Relaxed structures: NaAg2AlF6

One point defect at a time was put into NaAg2AlF6: H interstitial; Li interstitial. The perfect cell has 30 atoms. Its lattice was held, and the atoms relaxed.

NaAg2AlF6 (R-3), relaxed in PBEsol:
{"group": "R-3", "cell": {"a": 5.64, "c": 13.617}, "sites": [["Ag", "6c", 0, 0, 0.2531], ["Al", "3b", 0, 0, 0.5], ["F", "18f", 0.0439, 0.438, 0.2435], ["Na", "3a", 0, 0, 0]]}

NaAg2AlF6 (R-3), relaxed in r2SCAN+D3(BJ):
{"group": "R-3", "cell": {"a": 5.598, "c": 13.452}, "sites": [["Ag", "6c", 0, 0, 0.2507], ["Al", "3b", 0, 0, 0.5], ["F", "18f", 0.04, 0.594, 0.2437], ["Na", "3a", 0, 0, 0]]}

A neutral H interstitial in NaAg2AlF6 (R-3), 30-atom cell, spin-polarized, relaxed in r2SCAN:
31
Lattice="-5.6233 0 0 2.8116 4.8699 0 0 0 -13.5542" pbc="T T T"
F -0.306 1.936 -12.523
F 0.959 4.153 -12.522
Ag -2.827 1.554 -12.414
F -1.501 4.111 -11.936
Al -0.025 3.242 -11.317
F -4.161 2.394 -10.698
Ag 2.726 4.841 -10.22
F -1.019 2.347 -10.114
F 0.274 4.548 -10.111
Na -2.76 1.575 -9.057
F -4.567 0.719 -8.214
Ag 0.139 3.1 -8.028
F -3.079 3.464 -8.01
F -1.359 0.842 -7.372
Al -2.666 4.809 -6.881
F -1.197 3.913 -6.297
F 0.667 1.339 -5.826
F 2.011 3.925 -5.598
Ag -2.59 1.638 -5.525
H -1.213 1.185 -4.54
Na 0.023 3.326 -4.54
Ag -0.131 0.218 -3.556
F -3.263 0.478 -3.482
F -2.018 2.89 -3.254
F 1.144 2.565 -2.783
Al -2.97 1.74 -2.199
F -1.436 0.887 -1.709
F -3.928 0.711 -1.07
Ag -0.229 3.316 -1.052
F -2.749 2.919 -0.866
Na -0.101 0.042 -0.024

A neutral H interstitial in NaAg2AlF6 (R-3), 30-atom cell, spin-polarized, relaxed in r2SCAN+D3(BJ):
31
Lattice="-5.5978 0 0 2.7989 4.8479 0 0 0 -13.452" pbc="T T T"
F -0.297 1.916 -12.427
F 0.962 4.13 -12.433
Ag -2.812 1.544 -12.314
F -1.497 4.088 -11.862
Al -0.025 3.227 -11.232
F -4.14 2.387 -10.602
Ag 2.711 4.823 -10.15
F -1.021 2.339 -10.032
F 0.264 4.538 -10.035
Na -2.749 1.571 -8.987
F -4.545 0.725 -8.155
Ag 0.139 3.097 -7.96
F -3.057 3.447 -7.952
F -1.364 0.836 -7.33
Al -2.659 4.794 -6.829
F -1.191 3.913 -6.235
F 0.647 1.353 -5.781
F 1.99 3.905 -5.555
Ag -2.587 1.632 -5.491
H -1.214 1.168 -4.506
Na 0.02 3.304 -4.506
Ag -0.125 0.21 -3.521
F -3.245 0.462 -3.458
F -1.986 2.871 -3.231
F 1.151 2.558 -2.777
Al -2.95 1.727 -2.183
F -1.427 0.87 -1.682
F -3.918 0.709 -1.06
Ag -0.223 3.299 -1.052
F -2.733 2.906 -0.856
Na -0.099 0.038 -0.025

A neutral Li interstitial in NaAg2AlF6 (R-3), 30-atom cell, relaxed in r2SCAN:
{"group": "P-1", "cell": {"a": 5.623, "b": 5.623, "c": 13.554, "alpha": 90.0, "beta": 90.0, "gamma": 120.0}, "sites": [["Ag", "2i", 0.0728, 0.2917, 0.1071], ["Ag", "2i", 0.1743, 0.3459, 0.5816], ["Ag", "2i", 0.4756, 0.9847, 0.2532], ["Al", "1f", 0.5, 0, 0.5], ["Al", "2i", 0.1866, 0.3474, 0.8277], ["F", "2i", 0.016, 0.9675, 0.2376], ["F", "2i", 0.0941, 0.5352, 0.7445], ["F", "2i", 0.1067, 0.7341, 0.0932], ["F", "2i", 0.2154, 0.9498, 0.5761], ["F", "2i", 0.2759, 0.6792, 0.4375], ["F", "2i", 0.3018, 0.1889, 0.9202], ["F", "2i", 0.3983, 0.6606, 0.8995], ["F", "2i", 0.4143, 0.1844, 0.4112], ["F", "2i", 0.4814, 0.4211, 0.7543], ["Li", "1e", 0.5, 0.5, 0], ["Na", "1d", 0.5, 0, 0], ["Na", "2i", 0.156, 0.3247, 0.3398]]}

A neutral Li interstitial in NaAg2AlF6 (R-3), 30-atom cell, relaxed in PBEsol:
{"group": "P-1", "cell": {"a": 5.64, "b": 5.64, "c": 13.617, "alpha": 90.0, "beta": 90.0, "gamma": 120.0}, "sites": [["Ag", "2i", 0.0697, 0.2808, 0.3895], ["Ag", "2i", 0.1729, 0.3228, 0.9176], ["Ag", "2i", 0.4828, 0.9953, 0.2485], ["Al", "1d", 0.5, 0, 0], ["Al", "2i", 0.1841, 0.336, 0.6718], ["F", "2i", 0.0272, 0.5585, 0.2643], ["F", "2i", 0.1, 0.0611, 0.7573], ["F", "2i", 0.108, 0.8878, 0.4063], ["F", "2i", 0.2122, 0.7501, 0.9277], ["F", "2i", 0.2726, 0.0964, 0.0605], ["F", "2i", 0.288, 0.6027, 0.5766], ["F", "2i", 0.4047, 0.2424, 0.6016], ["F", "2i", 0.4273, 0.7436, 0.0935], ["F", "2i", 0.478, 0.5685, 0.7441], ["Li", "1h", 0.5, 0.5, 0.5], ["Na", "1f", 0.5, 0, 0.5], ["Na", "2i", 0.1585, 0.3356, 0.159]]}

A neutral Li interstitial in NaAg2AlF6 (R-3), 30-atom cell, relaxed in r2SCAN+D3(BJ):
{"group": "P-1", "cell": {"a": 5.598, "b": 5.598, "c": 13.452, "alpha": 90.0, "beta": 90.0, "gamma": 120.0}, "sites": [["Ag", "2i", 0.0083, 0.5231, 0.7469], ["Ag", "2i", 0.282, 0.0739, 0.1061], ["Ag", "2i", 0.3291, 0.1738, 0.5807], ["Al", "1g", 0, 0.5, 0.5], ["Al", "2i", 0.3383, 0.185, 0.8276], ["F", "2i", 0.0568, 0.0914, 0.7443], ["F", "2i", 0.0973, 0.2774, 0.436], ["F", "2i", 0.1275, 0.8911, 0.9076], ["F", "2i", 0.2334, 0.7871, 0.4238], ["F", "2i", 0.2361, 0.3971, 0.8996], ["F", "2i", 0.272, 0.5856, 0.5886], ["F", "2i", 0.3868, 0.6984, 0.0795], ["F", "2i", 0.4407, 0.5193, 0.2461], ["F", "2i", 0.4513, 0.9824, 0.762], ["Li", "1e", 0.5, 0.5, 0], ["Na", "1c", 0, 0.5, 0], ["Na", "2i", 0.3318, 0.1571, 0.3394]]}
